Relaxed point defects in Cd2SnSiAs4 (I-4)

Each is one defect in a periodic cell, named by the atoms that it adds and removes. Nearby atoms may have rearranged, and its site needn't be the most stable one. Unless it was free, the lattice is the bulk crystal's, which may come from another functional.

One As vacancy (As23Cd12Si6Sn6, charge +3), relaxed in r2SCAN:
47
Lattice="3.0121 -9.0364 -5.7522 3.0121 9.0364 -5.7522 9.0364 -3.0121 5.7522" pbc="T T T"
Cd 6.045 -3.107 -8.691
Cd 5.715 3.271 -8.383
Si 9.301 -0.406 -8.256
As 4.267 -4.611 -7.296
As 4.439 1.295 -7.297
As 7.591 -1.485 -7.218
Sn 6.216 -5.663 -6.063
Cd 9.089 -3.126 -5.671
Sn 6.064 0.018 -5.697
Sn 12.073 0.004 -5.693
Cd 9.04 3.013 -5.72
Sn 5.999 5.992 -5.746
As 13.44 -4.446 -4.172
As 4.646 -1.585 -4.212
As 10.697 -1.637 -4.206
As 7.453 1.614 -4.192
As 4.671 4.339 -4.247
As 7.365 -4.458 -4.113
Cd 9.091 -6.129 -2.87
Si 5.977 -2.98 -2.881
Si 12.047 -3.043 -2.89
Cd 2.987 0.032 -2.9
Si 6.079 3.012 -2.905
Cd 9.071 -0.021 -2.845
As 10.618 -10.33 -1.587
As 10.614 -4.372 -1.577
As 10.699 1.644 -1.553
As 4.644 1.654 -1.585
As 7.445 4.397 -1.556
As 7.4 -7.693 -1.5
As 4.651 -4.398 -1.527
As 1.418 -1.615 -1.532
As 7.384 -1.626 -1.548
Cd 11.738 5.86 -0.243
Cd 12.07 -0.033 -0.056
Cd 12.026 -5.89 0.004
Sn 9.009 -2.999 -0.038
Cd 6.074 0.068 -0.034
Sn 9.075 3.004 -0.043
As 10.378 -7.294 1.488
As 7.646 -4.589 1.521
As 10.426 -1.402 1.474
As 4.35 -1.32 1.453
As 7.708 1.395 1.494
Cd 6.006 -2.971 2.825
Si 9.055 -0.036 2.783
Si 9.009 -5.963 2.875

One As vacancy (As23Cd12Si6Sn6, charge -3), relaxed in r2SCAN:
47
Lattice="3.0121 -9.0364 -5.7522 3.0121 9.0364 -5.7522 9.0364 -3.0121 5.7522" pbc="T T T"
Cd 6.025 -2.937 -8.628
As 4.437 -4.647 -7.344
As 4.416 1.323 -7.253
As 7.709 -1.414 -7.229
Cd 3.056 3.037 -5.758
Sn 5.686 -6.423 -5.707
Cd 8.996 -3.155 -5.702
Sn 6.025 -0.089 -5.736
Cd 3.226 -8.339 -5.292
As 7.215 -4.575 -4.332
As 13.51 -4.272 -4.307
As 7.439 1.608 -4.287
As 4.613 -1.671 -4.184
As 10.709 -1.689 -4.221
As 4.692 4.436 -4.231
Cd 3.211 -6.486 -3.163
Si 5.824 -8.829 -2.893
Cd 8.933 -6.033 -2.899
Si 6.008 -3.129 -2.931
Si 12.069 -3.074 -2.855
Cd 9.062 -0.023 -2.917
Si 6.064 2.99 -2.944
Cd 3.001 0.017 -2.801
As 4.594 -4.534 -1.657
As 10.716 -10.376 -1.552
As 7.391 -1.705 -1.587
As 4.653 1.731 -1.579
As 10.677 1.674 -1.556
As 7.453 4.406 -1.604
As 7.454 -7.756 -1.494
As 10.651 -4.456 -1.534
As 1.3 -1.491 -1.335
Sn 3.041 -3.024 -0.079
Cd 5.983 0.004 -0.104
Cd 12.023 -6.149 0.024
Cd 6.113 -6.016 -0.043
Sn 9.057 -3.005 -0.028
Sn 9.077 3.071 -0.02
Sn 9.126 -8.999 0.076
As 4.256 -1.269 1.464
As 10.398 -1.343 1.512
As 7.625 1.431 1.452
As 7.655 -4.564 1.551
As 10.472 -7.436 1.759
Cd 5.961 -2.838 2.813
Si 9.006 0.089 2.828
Si 9.067 -5.912 2.934

One As vacancy (As23Cd12Si6Sn6, charge +1), loosely relaxed in r2SCAN:
47
Lattice="3.0121 -9.0364 -5.7522 3.0121 9.0364 -5.7522 9.0364 -3.0121 5.7522" pbc="T T T"
Cd 6.043 -3.113 -8.576
Si 9.234 -0.2 -8.46
Cd 5.78 3.241 -8.476
As 7.629 -1.369 -7.295
As 4.421 1.354 -7.293
As 4.469 -4.747 -7.234
Cd 3.093 -3.001 -5.874
Sn 6.021 5.997 -5.752
Cd 8.993 -3.12 -5.715
Sn 6.051 0.024 -5.714
Cd 3.009 3.011 -5.749
Cd 9.013 2.983 -5.724
Sn 5.69 -6.388 -5.48
As 7.232 -4.491 -4.328
As 10.674 -1.637 -4.265
As 13.488 -4.412 -4.163
As 4.643 -1.614 -4.239
As 7.391 1.635 -4.152
As 4.668 4.378 -4.21
Cd 9.011 -5.941 -2.985
Si 6.036 -3.024 -2.939
Si 12.062 -3.005 -2.911
Cd 9.075 -0.001 -2.877
Cd 3.11 0.076 -2.869
Si 5.993 3.002 -2.813
As 10.636 -10.329 -1.594
As 7.433 -7.627 -1.558
As 4.664 -4.396 -1.555
As 10.672 -4.375 -1.589
As 7.427 -1.662 -1.578
As 1.449 -1.596 -1.55
As 10.695 1.666 -1.548
As 7.435 4.415 -1.549
As 4.573 1.718 -1.422
Cd 11.867 5.95 -0.172
Cd 6.106 0.066 -0.108
Sn 9.045 -9.019 0.005
Sn 9.066 -2.993 -0.039
Sn 9.072 3.039 -0.012
As 10.393 -7.292 1.445
As 4.425 -1.351 1.447
As 7.673 -4.608 1.492
As 10.418 -1.388 1.538
As 7.684 1.431 1.514
Cd 6.041 -3.005 2.829
Si 9.08 0.056 2.848
Si 9.036 -5.962 2.872

One As vacancy (As23Cd12Si6Sn6, charge -1), loosely relaxed in r2SCAN:
47
Lattice="3.0121 -9.0364 -5.7522 3.0121 9.0364 -5.7522 9.0364 -3.0121 5.7522" pbc="T T T"
Si 8.79 0.087 -8.681
Cd 6.057 -2.902 -8.646
Cd 5.779 3.18 -8.392
As 4.449 -4.625 -7.418
As 7.726 -1.46 -7.181
As 4.397 1.299 -7.219
Sn 5.617 -6.381 -5.814
Sn 12.01 -0.022 -5.766
Cd 8.951 -3.223 -5.653
Sn 6.074 -0.088 -5.733
Cd 3.032 3.039 -5.699
Cd 3.465 -8.594 -5.602
As 7.15 -4.653 -4.319
As 13.58 -4.212 -4.317
As 4.628 -1.673 -4.227
As 10.655 -1.687 -4.225
As 7.4 1.615 -4.22
As 4.695 4.438 -4.204
Cd 8.96 -6.041 -2.936
Si 6.002 -3.114 -2.946
Si 12.076 -3.034 -2.909
Cd 3.039 0.002 -2.892
Cd 9.045 -0.019 -2.884
Si 6.028 2.999 -2.872
As 7.396 -7.746 -1.598
As 10.661 -4.426 -1.598
As 7.386 -1.708 -1.587
As 10.703 1.65 -1.552
As 7.449 4.399 -1.552
As 10.738 -10.368 -1.5
As 4.671 -4.434 -1.502
As 4.609 1.664 -1.54
As 1.42 -1.578 -1.445
Cd 12.089 -6.083 -0.091
Sn 9.061 -3.018 -0.051
Cd 6.007 -0.014 -0.061
Cd 6.117 -6.106 0
Sn 3.083 -2.981 0.025
Sn 9.138 3.092 -0.023
As 7.674 1.447 1.434
As 10.381 -7.367 1.501
As 7.68 -4.6 1.541
As 10.384 -1.377 1.525
As 4.35 -1.299 1.589
Si 9.007 0.081 2.822
Si 9.064 -5.956 2.909
Cd 6.042 -2.937 2.884

One As vacancy (As23Cd12Si6Sn6, charge +2, atomic moments summing to 0.5 μB), relaxed in r2SCAN:
47
Lattice="3.0121 -9.0364 -5.7522 3.0121 9.0364 -5.7522 9.0364 -3.0121 5.7522" pbc="T T T"
Cd 6.067 -3.094 -8.659
Cd 5.747 3.266 -8.42
Si 9.303 -0.335 -8.311
As 4.395 -4.662 -7.318
As 4.431 1.328 -7.295
As 7.609 -1.429 -7.247
Sn 6.022 5.998 -5.753
Sn 5.856 -6.14 -5.724
Cd 9.05 -3.123 -5.703
Sn 6.05 0.02 -5.697
Sn 12.067 0.015 -5.703
Cd 9.02 2.987 -5.709
As 7.283 -4.475 -4.253
As 13.461 -4.42 -4.171
As 4.638 -1.618 -4.237
As 10.678 -1.633 -4.228
As 7.408 1.625 -4.155
As 4.673 4.361 -4.24
Cd 9.032 -5.985 -2.946
Si 6.017 -3.007 -2.918
Si 12.052 -3.018 -2.899
Cd 9.073 -0.005 -2.852
Cd 3.063 0.054 -2.899
Si 6.022 3.022 -2.847
As 10.621 -10.318 -1.583
As 10.649 -4.369 -1.576
As 7.411 -1.65 -1.566
As 7.447 4.407 -1.554
As 7.428 -7.653 -1.526
As 4.67 -4.401 -1.539
As 1.444 -1.598 -1.542
As 4.614 1.668 -1.506
As 10.705 1.656 -1.544
Cd 11.802 5.907 -0.219
Cd 12.094 -5.978 -0.098
Cd 6.104 0.068 -0.085
Sn 9.038 -2.993 -0.035
Cd 12.05 -0.032 -0.019
Sn 9.075 3.021 -0.027
As 10.392 -7.28 1.466
As 7.659 -4.603 1.508
As 10.403 -1.391 1.519
As 4.397 -1.328 1.45
As 7.679 1.431 1.505
Cd 6.031 -2.982 2.829
Si 9.048 0.032 2.818
Si 9.028 -5.959 2.881

One As vacancy (As23Cd12Si6Sn6, charge -2, atomic moments summing to 0.5 μB), relaxed in r2SCAN:
47
Lattice="3.0121 -9.0364 -5.7522 3.0121 9.0364 -5.7522 9.0364 -3.0121 5.7522" pbc="T T T"
Si 8.667 -0.047 -8.793
Cd 5.961 -2.894 -8.745
Cd 5.768 3.207 -8.492
As 4.434 -4.597 -7.423
As 4.411 1.296 -7.297
As 7.648 -1.526 -7.223
Cd 3.055 -3.032 -5.828
Sn 6.056 -0.08 -5.759
Cd 3.036 3.001 -5.752
Sn 5.701 -6.219 -5.746
Cd 9.064 -3.151 -5.692
Cd 3.82 -8.58 -5.125
As 13.511 -4.191 -4.416
As 7.267 -4.508 -4.319
As 7.399 1.632 -4.267
As 4.613 -1.627 -4.199
As 10.675 -1.623 -4.238
As 4.668 4.42 -4.236
Si 6.03 -3.059 -2.951
Si 12.045 -3.051 -2.953
Cd 8.918 -6.064 -2.912
Cd 9.023 0.005 -2.895
Si 6.014 2.995 -2.9
Cd 2.984 0 -2.803
As 7.3 -7.84 -1.716
As 4.695 -4.462 -1.571
As 10.639 -4.419 -1.6
As 7.373 -1.66 -1.55
As 10.691 1.65 -1.557
As 7.465 4.361 -1.575
As 4.598 1.705 -1.524
As 10.906 -10.486 -1.357
As 1.345 -1.545 -1.341
Sn 9.037 -9.062 -0.109
Cd 6.162 -6.137 -0.066
Sn 3.068 -3.036 -0.036
Sn 9.055 -3.008 -0.038
Cd 5.934 -0.008 -0.022
Sn 9.086 3.022 0.01
As 10.337 -7.315 1.471
As 7.658 -4.606 1.526
As 10.402 -1.379 1.527
As 7.632 1.379 1.503
As 4.319 -1.392 1.586
Si 9.07 -5.929 2.928
Si 9.003 0.021 2.878
Cd 6.121 -2.918 2.969

One As vacancy (As23Cd12Si6Sn6, charge -4, atomic moments summing to 0.5 μB), relaxed in r2SCAN:
47
Lattice="3.0121 -9.0364 -5.7522 3.0121 9.0364 -5.7522 9.0364 -3.0121 5.7522" pbc="T T T"
Cd 5.992 -2.996 -8.599
As 4.477 1.362 -7.357
As 4.42 -4.667 -7.279
As 7.689 -1.426 -7.284
Sn 6.032 -0.073 -5.781
Cd 3.087 3.002 -5.796
Cd 9.036 -3.104 -5.73
Sn 5.586 -6.372 -5.47
Cd 3.412 -8.593 -5.211
As 7.267 -4.481 -4.326
As 13.467 -4.319 -4.287
As 7.446 1.621 -4.313
As 10.717 -1.653 -4.244
As 4.621 -1.623 -4.178
As 4.686 4.418 -4.234
Cd 3.296 -6.386 -3.312
Si 5.681 -8.897 -3.12
Cd 8.906 -6.025 -2.881
Si 6.041 -3.07 -2.921
Si 12.059 -3.053 -2.875
Cd 9.059 -0.006 -2.922
Si 6.052 2.964 -2.927
Cd 3.046 0.067 -2.743
As 4.607 -4.504 -1.684
As 7.334 -7.806 -1.645
As 7.462 4.382 -1.602
As 10.802 -10.437 -1.452
As 10.643 -4.421 -1.528
As 7.388 -1.646 -1.548
As 10.675 1.672 -1.54
As 4.601 1.825 -1.479
As 1.323 -1.495 -1.345
Cd 6.13 -6.036 -0.113
Sn 3.056 -3.041 -0.076
Cd 5.908 0.023 -0.076
Sn 9.088 -8.96 -0.019
Cd 12.013 -6.111 0.044
Sn 9.054 -2.98 -0.008
Sn 9.04 3.025 0.01
As 7.644 -4.581 1.528
As 4.282 -1.355 1.509
As 10.422 -1.338 1.527
As 7.604 1.388 1.507
As 10.413 -7.415 1.72
Si 9.058 -5.915 2.924
Cd 6.035 -2.859 2.888
Si 9.013 0.057 2.879

One Cd vacancy (As24Cd11Si6Sn6, charge -2), relaxed in r2SCAN:
47
Lattice="3.0121 -9.0364 -5.7522 3.0121 9.0364 -5.7522 9.0364 -3.0121 5.7522" pbc="T T T"
Cd 6.025 -3.02 -8.629
As 4.561 1.433 -7.528
As 7.666 -1.387 -7.286
As 4.399 -4.65 -7.248
Cd 3.129 2.924 -5.887
Cd 9.055 -3.019 -5.752
Sn 5.984 0.03 -5.835
Sn 5.99 -6.076 -5.693
Cd 3.097 -8.924 -5.595
Cd 2.933 -3.12 -5.601
As 7.391 1.632 -4.262
As 4.653 4.398 -4.257
As 7.407 -4.396 -4.225
As 13.404 -4.4 -4.216
As 4.674 -1.611 -4.244
As 10.701 -1.65 -4.218
As 4.598 -7.487 -3.962
Si 6.017 -9.044 -2.912
Si 6.015 -3.024 -2.876
Cd 2.998 -0.024 -2.876
Cd 9.059 0.021 -2.917
Si 6.017 3.005 -2.909
Cd 9.01 -6.023 -2.828
Si 12.06 -3.024 -2.826
As 4.473 -4.453 -1.804
As 7.429 -1.632 -1.557
As 10.689 -10.399 -1.496
As 7.403 -7.7 -1.493
As 10.68 -4.419 -1.474
As 1.331 -1.598 -1.486
As 4.627 1.646 -1.535
As 10.671 1.651 -1.534
As 7.418 4.37 -1.549
Cd 5.908 -5.93 -0.148
Sn 3.046 -3.051 -0.102
Sn 9.037 -3.005 -0.005
Cd 6.031 -0.006 -0.004
Sn 9.037 3 -0.002
Sn 9.094 -8.98 0.077
As 7.621 -4.634 1.483
As 4.376 -1.417 1.503
As 10.438 -1.361 1.498
As 7.662 1.388 1.559
As 10.474 -7.542 1.805
Si 9.027 -6.002 2.84
Cd 6.049 -2.985 2.881
Si 9.059 -0.002 2.883

One Si vacancy (As24Cd12Si5Sn6, charge -4), relaxed in r2SCAN:
47
Lattice="3.0121 -9.0364 -5.7522 3.0121 9.0364 -5.7522 9.0364 -3.0121 5.7522" pbc="T T T"
Cd 6.015 -0.007 -11.476
Cd 6.123 -3.151 -8.794
Si 9.028 -0.05 -8.625
Cd 5.99 3.022 -8.489
As 4.412 -4.668 -7.288
As 7.672 -1.468 -7.319
As 4.404 1.331 -7.142
Cd 9.205 -3.146 -5.881
Sn 6.031 -6.174 -5.804
Cd 3.034 -3.008 -5.755
Sn 12.034 -0.001 -5.757
Sn 6.212 -0.008 -5.696
Sn 5.879 6.035 -5.719
Cd 8.899 2.86 -5.607
Cd 3.125 3.185 -5.622
As 7.361 -4.405 -4.3
As 10.696 -1.659 -4.2
As 4.683 -1.617 -4.223
As 4.604 -7.646 -4.128
As 13.444 -4.427 -4.149
As 4.91 4.312 -4.088
As 7.194 1.673 -4.024
Cd 9.027 -6.023 -2.964
Cd 8.997 0.073 -3.023
Si 6.011 -3.06 -2.888
Si 12.009 3.033 -2.875
Si 12.104 -3.001 -2.837
Cd 3.14 0.101 -2.766
Cd 8.922 5.974 -2.731
As 4.725 1.874 -1.692
As 7.322 4.16 -1.723
As 10.655 -10.399 -1.552
As 1.382 -1.567 -1.614
As 7.388 -1.624 -1.566
As 7.392 -7.645 -1.537
As 10.645 -4.374 -1.542
As 10.662 1.636 -1.525
As 4.629 -4.354 -1.447
Cd 5.868 0.107 -0.139
Sn 9.013 3.142 -0.082
Sn 9 -2.985 -0.005
As 7.676 1.393 1.442
As 7.62 -4.631 1.528
As 4.388 -1.379 1.504
As 10.417 -1.362 1.527
As 10.399 -7.405 1.555
Si 9.025 0.031 2.841

One Si vacancy (As24Cd12Si5Sn6, charge -3, atomic moments summing to 0.6 μB), relaxed in r2SCAN:
47
Lattice="3.0121 -9.0364 -5.7522 3.0121 9.0364 -5.7522 9.0364 -3.0121 5.7522" pbc="T T T"
Cd 6.021 -0.008 -11.478
Cd 6.13 -3.151 -8.688
Si 9.023 -0.053 -8.627
Cd 5.993 3.03 -8.519
As 4.412 -4.681 -7.275
As 7.68 -1.446 -7.274
As 4.384 1.342 -7.194
Cd 9.209 -3.157 -5.872
Sn 6.029 -6.18 -5.787
Cd 3.039 -2.987 -5.763
Sn 12.041 -0.001 -5.757
Sn 6.153 0.036 -5.708
Cd 3.071 3.121 -5.663
Sn 5.942 5.992 -5.729
Cd 8.937 2.891 -5.643
As 7.369 -4.409 -4.306
As 4.673 -1.596 -4.223
As 10.675 -1.641 -4.207
As 4.601 -7.655 -4.127
As 13.467 -4.432 -4.143
As 7.18 1.774 -4.061
As 4.878 4.243 -4.141
Cd 9.025 -6.033 -2.968
Cd 8.981 0.086 -2.953
Si 6.027 -3.04 -2.919
Si 12.082 -3.01 -2.857
Cd 3.125 0.087 -2.73
Cd 8.947 5.974 -2.721
As 4.709 1.875 -1.683
As 7.355 4.164 -1.711
As 10.637 -4.378 -1.556
As 1.39 -1.604 -1.575
As 7.373 -1.608 -1.563
As 10.664 -10.4 -1.545
As 7.398 -7.657 -1.542
As 4.66 -4.361 -1.492
As 10.648 1.662 -1.53
Cd 5.846 0.104 -0.127
Sn 9.009 -2.98 -0.016
Sn 9.014 3.144 -0.049
As 7.675 1.38 1.439
As 10.411 -7.398 1.538
As 7.634 -4.617 1.527
As 4.389 -1.399 1.522
As 10.413 -1.382 1.542
Si 9.024 0.026 2.843
Si 9.016 -6.004 2.865

One Sn vacancy (As24Cd12Si6Sn5, charge -4), loosely relaxed in r2SCAN:
47
Lattice="3.0121 -9.0364 -5.7522 3.0121 9.0364 -5.7522 9.0364 -3.0121 5.7522" pbc="T T T"
Cd 6.051 -0.013 -11.447
Si 9.036 -0.105 -8.605
Cd 6.179 -2.839 -8.459
Cd 5.883 2.849 -8.423
As 4.404 -4.609 -7.279
As 7.501 -0.994 -7.11
As 4.537 1.043 -7.045
Cd 8.865 -2.868 -5.904
Cd 3.137 2.926 -5.879
Sn 6.02 -6.044 -5.767
Sn 6.041 5.973 -5.764
Sn 12.031 0.013 -5.745
Cd 3.119 -2.898 -5.593
Cd 8.916 2.837 -5.596
As 4.979 -1.483 -4.417
As 7.026 1.447 -4.44
As 10.608 -1.614 -4.254
As 4.686 -7.643 -4.168
As 7.385 -4.399 -4.237
As 4.618 4.436 -4.173
As 13.391 -4.363 -4.144
Cd 8.883 0.149 -3.077
Cd 3.177 -0.139 -3.042
Si 6.103 2.988 -2.959
Cd 9.041 -5.994 -2.873
Si 5.904 -3.03 -2.945
Si 12.056 2.994 -2.87
Cd 9.039 6.001 -2.877
Si 12.049 -2.871 -2.814
As 7.417 -7.659 -1.552
As 7.416 -1.688 -1.621
As 1.424 -1.631 -1.554
As 10.633 1.622 -1.556
As 4.634 1.666 -1.591
As 10.683 -10.402 -1.523
As 4.652 -4.475 -1.508
As 10.683 -4.378 -1.526
As 7.371 4.412 -1.499
Cd 6.065 0.003 -0.103
Sn 9.025 -3.005 -0.028
Sn 9.061 3.063 0.004
As 7.665 -4.681 1.512
As 4.436 -1.391 1.472
As 10.438 -1.398 1.528
As 7.683 1.385 1.517
As 10.447 -7.434 1.572
Si 9.076 0.001 2.869

One Sn vacancy (As24Cd12Si6Sn5, charge -3, atomic moments summing to 0.5 μB), loosely relaxed in r2SCAN:
47
Lattice="3.0121 -9.0364 -5.7522 3.0121 9.0364 -5.7522 9.0364 -3.0121 5.7522" pbc="T T T"
Cd 6.057 -0.008 -11.471
Si 9.026 -0.074 -8.623
Cd 6.123 -2.885 -8.5
Cd 5.923 2.885 -8.463
As 4.392 -4.614 -7.27
As 7.474 -1.05 -7.168
As 4.555 1.09 -7.092
Sn 6.028 -6.034 -5.773
Cd 8.88 -2.872 -5.841
Cd 3.113 2.942 -5.813
Sn 6.042 5.985 -5.764
Cd 3.118 -2.906 -5.583
Cd 8.914 2.829 -5.594
As 4.982 -1.477 -4.414
As 7.009 1.461 -4.423
As 4.676 -7.63 -4.188
As 7.386 -4.395 -4.227
As 13.405 -4.38 -4.182
As 10.637 -1.589 -4.229
As 4.634 4.435 -4.177
Cd 8.875 0.155 -3.064
Cd 3.18 -0.142 -3.036
Cd 9.045 -6.005 -2.871
Si 5.923 -3.021 -2.928
Si 6.088 2.994 -2.931
Si 12.056 2.993 -2.86
Si 12.066 -2.93 -2.83
As 7.421 -1.677 -1.609
As 1.427 -1.632 -1.556
As 10.635 1.609 -1.552
As 4.631 1.66 -1.582
As 10.686 -10.403 -1.535
As 7.408 -7.654 -1.547
As 4.659 -4.46 -1.498
As 10.685 -4.39 -1.52
As 7.376 4.437 -1.508
Cd 6.056 0.001 -0.088
Sn 9.036 -9.021 -0.003
Sn 9.022 -3.014 -0.024
Sn 9.043 3.05 -0.001
As 7.663 -4.691 1.511
As 4.423 -1.391 1.488
As 10.434 -1.419 1.538
As 7.677 1.381 1.518
As 10.441 -7.427 1.569
Cd 6.041 -3.029 2.862
Si 9.077 0.002 2.866

One interstitial As atom (As25Cd12Si6Sn6, charge +1), relaxed in r2SCAN:
49
Lattice="3.0121 -9.0364 -5.7522 3.0121 9.0364 -5.7522 9.0364 -3.0121 5.7522" pbc="T T T"
Cd 6.016 2.988 -8.656
Cd 7.206 -2.989 -8.412
As 3.96 -4.751 -7.203
As 4.352 1.438 -7.239
As 8.012 -1.07 -7.034
Sn 5.969 -5.994 -5.885
Sn 5.981 0.017 -5.79
Cd 9.151 -3.115 -5.704
Cd 3.004 8.871 -5.648
As 4.93 4.251 -4.422
As 4.65 -7.64 -4.286
As 7.363 -4.408 -4.324
As 4.647 -1.618 -4.254
As 7.476 1.508 -4.262
As 10.697 -1.635 -4.219
As 13.198 -4.45 -4.15
As 1.887 5.346 -3.413
Si 6.128 -8.926 -2.958
Cd 9.066 -5.957 -2.96
Si 6.034 -3.025 -2.962
Si 6.117 2.894 -2.98
Cd 2.928 -0.052 -2.914
Cd 9.056 -0.071 -2.882
Si 11.992 2.973 -2.899
Cd 8.955 5.965 -2.925
Si 11.985 -2.954 -2.775
As 4.557 1.659 -1.686
As 7.511 -7.579 -1.606
As 4.691 -4.419 -1.64
As 7.355 -1.636 -1.575
As 10.618 1.625 -1.552
As 7.363 4.318 -1.614
As 10.552 -10.603 -1.464
As 10.562 -4.325 -1.525
As 1.353 -1.699 -1.545
Sn 3.126 -3.011 -0.138
Cd 5.911 0.032 -0.131
Sn 9.011 -9.047 -0.047
Cd 6.025 -6.061 -0.047
Sn 8.922 -2.998 -0.002
Sn 8.915 2.929 -0.05
Cd 11.877 -5.882 0.102
Cd 11.936 0.076 0.093
As 10.359 -7.451 1.543
As 7.618 -4.668 1.522
As 4.397 -1.377 1.48
As 10.311 -1.417 1.544
As 7.53 1.316 1.493
Si 8.797 -0.174 2.859

One interstitial As atom (As25Cd12Si6Sn6, charge +3), loosely relaxed in r2SCAN:
49
Lattice="3.0121 -9.0364 -5.7522 3.0121 9.0364 -5.7522 9.0364 -3.0121 5.7522" pbc="T T T"
Cd 6.337 -2.413 -8.72
As 4.581 1.234 -7.427
As 4.29 -4.817 -7.311
As 7.878 -1.254 -7.096
Cd 3.242 2.926 -6.139
Sn 6.041 -6.09 -5.74
Cd 15.037 -3.013 -5.738
Sn 6.081 0.006 -5.688
Sn 11.975 0.023 -5.743
Cd 9.105 -3.112 -5.636
As 13.321 -4.417 -4.267
As 4.624 -7.656 -4.214
As 7.317 -4.393 -4.224
As 4.648 -1.615 -4.245
As 10.661 -1.593 -4.173
As 7.37 1.721 -4.208
As 4.612 4.354 -4.189
Si 6.065 -8.953 -2.861
Cd 8.999 -5.963 -2.899
Cd 3.047 -5.944 -2.939
Si 5.969 -3.009 -2.878
Si 12.017 -3.006 -2.889
Cd 3.053 -0.009 -2.888
Cd 8.98 0.029 -2.884
Cd 8.946 5.92 -2.899
Si 5.979 2.926 -2.766
As 10.642 -4.361 -1.573
As 1.322 -1.577 -1.604
As 7.369 -1.616 -1.575
As 10.693 1.628 -1.615
As 10.466 -10.539 -1.455
As 7.43 -7.579 -1.528
As 4.588 -4.361 -1.501
As 4.622 1.55 -1.469
As 7.38 4.319 -1.495
Cd 12.064 -5.938 -0.066
Sn 9.028 -2.958 -0.091
Sn 2.954 -2.883 -0.087
Cd 6.035 -5.954 0.004
Sn 9 2.882 -0.011
Cd 5.995 -0.112 0.056
As 10.439 -7.404 1.447
As 7.701 -4.571 1.508
As 4.317 -1.428 1.591
As 10.364 -1.345 1.623
As 7.567 1.339 1.583
As 11.093 1.318 1.794
Si 9.064 -6.012 2.774
Si 8.786 -0.161 2.961

One interstitial As atom (As25Cd12Si6Sn6, charge -1), loosely relaxed in r2SCAN:
49
Lattice="3.0121 -9.0364 -5.7522 3.0121 9.0364 -5.7522 9.0364 -3.0121 5.7522" pbc="T T T"
Cd 6.013 -0.007 -11.456
Cd 6.069 -3.082 -8.593
Si 8.979 -0.038 -8.547
Cd 5.932 3.126 -8.467
As 4.354 1.35 -7.267
As 4.48 -4.699 -7.182
As 7.65 -1.444 -7.219
Cd 8.997 -3.213 -5.759
Sn 6.045 0.012 -5.786
Cd 3.011 3.033 -5.752
Sn 12.055 -0.024 -5.742
Sn 5.951 6.051 -5.731
Sn 5.806 -5.92 -5.312
As 7.65 1.684 -4.564
As 10.656 -1.692 -4.253
As 4.605 -1.556 -4.267
As 13.442 -4.461 -4.198
As 4.697 4.349 -4.227
As 4.474 -7.688 -3.969
As 7.239 -4.162 -3.971
Si 6.262 2.931 -3.144
Cd 8.995 -5.955 -3.001
Cd 9.012 0.029 -2.964
Si 12.06 -3.044 -2.903
Cd 2.965 0.051 -2.926
Si 5.957 -2.719 -2.736
As 5.214 1.168 -2.083
As 7.509 -7.714 -1.633
As 10.651 -4.38 -1.566
As 10.694 1.634 -1.597
As 7.509 4.354 -1.638
As 10.71 -10.398 -1.507
As 4.628 -4.229 -1.503
As 1.381 -1.592 -1.543
As 7.359 -1.372 -1.368
Cd 6.24 -5.896 -0.264
Cd 12.06 -6.019 -0.058
Sn 9.052 -2.938 -0.078
As 5.158 2.551 -0.116
Sn 9.072 2.969 -0.036
Cd 5.964 0.023 0.456
As 10.416 -7.385 1.513
As 7.725 -4.587 1.472
As 10.426 -1.361 1.533
As 4.275 -1.477 1.664
As 7.826 1.416 1.682
Si 9.049 -5.989 2.839
Cd 6.129 -3.016 2.882
Si 9.156 -0.009 2.948

One interstitial As atom (As25Cd12Si6Sn6, charge -3), relaxed in r2SCAN:
49
Lattice="3.0121 -9.0364 -5.7522 3.0121 9.0364 -5.7522 9.0364 -3.0121 5.7522" pbc="T T T"
Cd 6.138 2.918 -8.602
Cd 6.338 -2.807 -8.427
As 4.469 1.497 -7.066
As 7.975 -1.372 -6.99
Sn 5.649 -5.921 -5.861
Cd 3.093 -3.069 -5.894
Sn 6.124 -0.004 -5.707
Cd 8.95 3.069 -5.626
Cd 3.206 8.805 -5.62
Cd 9.208 -3.324 -5.542
As 4.673 -1.66 -4.27
As 4.623 4.569 -4.251
As 7.303 -4.542 -4.229
As 10.823 -1.726 -4.191
As 4.775 -7.791 -4.114
As 7.331 1.671 -4.118
As 11.828 -5.99 -3.942
As 13.602 -4.316 -3.907
As 9.796 -8.289 -3.602
Cd 9.137 -0.07 -3.034
Cd 3.029 0.075 -3.004
Si 6.047 -3.068 -2.926
Si 5.896 3.13 -2.915
Si 6.203 -9.059 -2.756
Cd 8.98 -5.895 -2.695
Si 12.217 -2.905 -2.702
As 13.101 -7.381 -2.218
As 10.851 1.587 -1.788
As 7.434 -1.653 -1.655
As 1.525 -1.654 -1.616
As 4.471 1.807 -1.594
As 7.451 4.346 -1.635
As 4.652 -4.367 -1.525
As 10.69 -4.267 -1.461
As 10.759 -10.658 -1.268
As 7.389 -7.614 -1.306
Sn 8.558 2.154 -0.62
Cd 6.293 0.368 -0.413
Sn 9.107 -9.09 0.017
Sn 9.014 -2.941 -0.01
Sn 3.175 -2.86 0.067
Cd 11.977 0.152 0.088
As 10.585 -7.467 1.467
As 7.747 -4.626 1.532
As 10.281 -1.297 1.526
As 4.73 -1.144 1.513
Si 9.212 -6.035 2.754
Cd 6.081 -2.991 2.896
Si 8.726 -0.183 2.925
